Relaxed structures from a DFT study of these cases:
- a 2-atom Ir cluster on bare Si0.5Ge0.5(100), with buckled dimers (p(2×2))
- a single Ir adatom on bare Si0.5Ge0.5(100), with buckled dimers (p(2×2))
- a 3-atom Ir cluster on bare Si0.5Ge0.5(100), with buckled dimers (p(2×2))

They can include metastable forms and reference structures, such as a clean host or a free molecule. Learned potentials proposed many of the starting structures, and made any amorphous part.

A slab (Ge28H16Ir3Si28), relaxed in PBEsol with the first 32 atoms held:
75
Lattice="11.0667 0 0 0 11.0667 0 0 0 28" pbc="T T F"
H 3.598 0.842 2.015
H 9.121 0.841 2.006
H 4.704 1.916 2.021
H 10.257 1.954 2.036
H 0.807 3.582 2.037
H 6.372 3.599 2.017
H 1.93 4.685 2.029
H 7.483 4.721 2.046
H 9.133 6.326 2.044
H 3.584 6.371 2
H 4.724 7.488 2.036
H 10.237 7.505 2.044
H 0.831 9.102 2.049
H 6.342 9.119 2.042
H 1.928 10.234 2.017
H 7.467 10.225 2.018
Ge 2.767 0 2.959
Ge 8.3 0 2.959
Si 0 2.767 2.959
Ge 5.533 2.767 2.959
Ge 2.767 5.533 2.959
Si 8.3 5.533 2.959
Si 0 8.3 2.959
Si 5.533 8.3 2.959
Si 1.383 1.383 4.343
Ge 6.917 1.383 4.343
Si 4.15 4.15 4.343
Ge 9.683 4.15 4.343
Si 1.383 6.917 4.343
Si 6.917 6.917 4.343
Ge 4.15 9.683 4.343
Ge 9.683 9.683 4.343
Si 5.516 0.028 5.723
Si 2.75 2.781 5.695
Si 0.114 5.495 5.694
Ge 5.52 5.53 5.713
Si 8.254 8.322 5.671
Ge 0.02 0.014 5.781
Ge 8.325 2.739 5.779
Ge 2.687 8.311 5.761
Ge 9.745 6.947 6.912
Ge 4.085 1.356 7.119
Si 1.424 4.117 7.141
Si 6.924 4.152 7.057
Ge 6.874 9.697 7.106
Si 9.701 1.377 7.18
Ge 4.059 6.867 7.159
Si 1.396 9.727 7.2
Si 8.434 5.5 8.225
Si 5.394 8.346 8.447
Si 0.075 2.692 8.475
Ge 5.44 2.928 8.488
Ge 8.28 0.026 8.589
Ge 10.948 8.399 8.577
Si 2.858 10.938 8.614
Ge 2.736 5.464 8.71
Si 7.032 6.911 9.387
Ge 9.696 4.121 9.756
Si 1.494 1.398 9.876
Ge 6.68 1.319 10.016
Ge 1.002 6.688 10.041
Si 9.296 9.514 10.082
Ir 4.186 9.582 10.09
Ge 4.35 4.294 10.253
Si 0.306 10.527 10.562
Ge 7.463 3.558 10.721
Ge 2.029 8.835 10.705
Si 4.508 0.638 11.046
Si 5.235 7.729 11.043
Ir 6.282 5.65 11.186
Ir 7.627 8.294 11.186
Ge 2.985 2.531 11.613
Si 10.894 5.158 11.614
Ge 8.728 6.252 11.633
Si 6.159 10.136 11.615

A slab (Ge28H16Ir3Si28), relaxed in rev-vdW-DF2 with the first 32 atoms held:
75
Lattice="11.0667 0 0 0 11.0667 0 0 0 28" pbc="T T F"
H 3.598 0.842 2.015
H 9.121 0.841 2.006
H 4.704 1.916 2.021
H 10.257 1.954 2.036
H 0.807 3.582 2.037
H 6.372 3.599 2.017
H 1.93 4.685 2.029
H 7.483 4.721 2.046
H 9.133 6.326 2.044
H 3.584 6.371 2
H 4.724 7.488 2.036
H 10.237 7.505 2.044
H 0.831 9.102 2.049
H 6.342 9.119 2.042
H 1.928 10.234 2.017
H 7.467 10.225 2.018
Ge 2.767 0 2.959
Ge 8.3 0 2.959
Si 0 2.767 2.959
Ge 5.533 2.767 2.959
Ge 2.767 5.533 2.959
Si 8.3 5.533 2.959
Si 0 8.3 2.959
Si 5.533 8.3 2.959
Si 1.383 1.383 4.343
Ge 6.917 1.383 4.343
Si 4.15 4.15 4.343
Ge 9.683 4.15 4.343
Si 1.383 6.917 4.343
Si 6.917 6.917 4.343
Ge 4.15 9.683 4.343
Ge 9.683 9.683 4.343
Si 5.515 0.026 5.742
Si 2.747 2.783 5.71
Si 0.114 5.5 5.713
Ge 5.526 5.528 5.736
Si 8.253 8.314 5.686
Ge 0.028 0.013 5.811
Ge 8.321 2.741 5.804
Ge 2.684 8.311 5.785
Ge 9.738 6.943 6.955
Si 6.929 4.157 7.108
Ge 6.87 9.686 7.135
Ge 4.085 1.357 7.153
Si 9.703 1.382 7.216
Si 1.419 4.118 7.17
Ge 4.065 6.874 7.204
Si 1.403 9.724 7.254
Si 8.432 5.502 8.297
Si 0.074 2.695 8.524
Ge 5.434 2.937 8.549
Si 5.407 8.338 8.522
Ge 8.277 0.025 8.629
Ge 10.947 8.393 8.64
Si 2.874 10.935 8.676
Ge 2.734 5.464 8.763
Si 7.026 6.891 9.482
Ge 9.702 4.121 9.843
Si 1.485 1.395 9.934
Ge 6.67 1.306 10.076
Ge 1.016 6.7 10.132
Si 9.287 9.525 10.153
Ir 4.196 9.579 10.186
Ge 4.323 4.28 10.348
Si 0.287 10.547 10.683
Ge 7.478 3.534 10.863
Ge 2.035 8.857 10.885
Si 4.513 0.635 11.186
Si 5.207 7.725 11.188
Ir 6.267 5.642 11.302
Ir 7.613 8.307 11.289
Si 10.915 5.152 11.727
Ge 2.931 2.531 11.758
Ge 8.734 6.277 11.785
Si 6.173 10.164 11.791
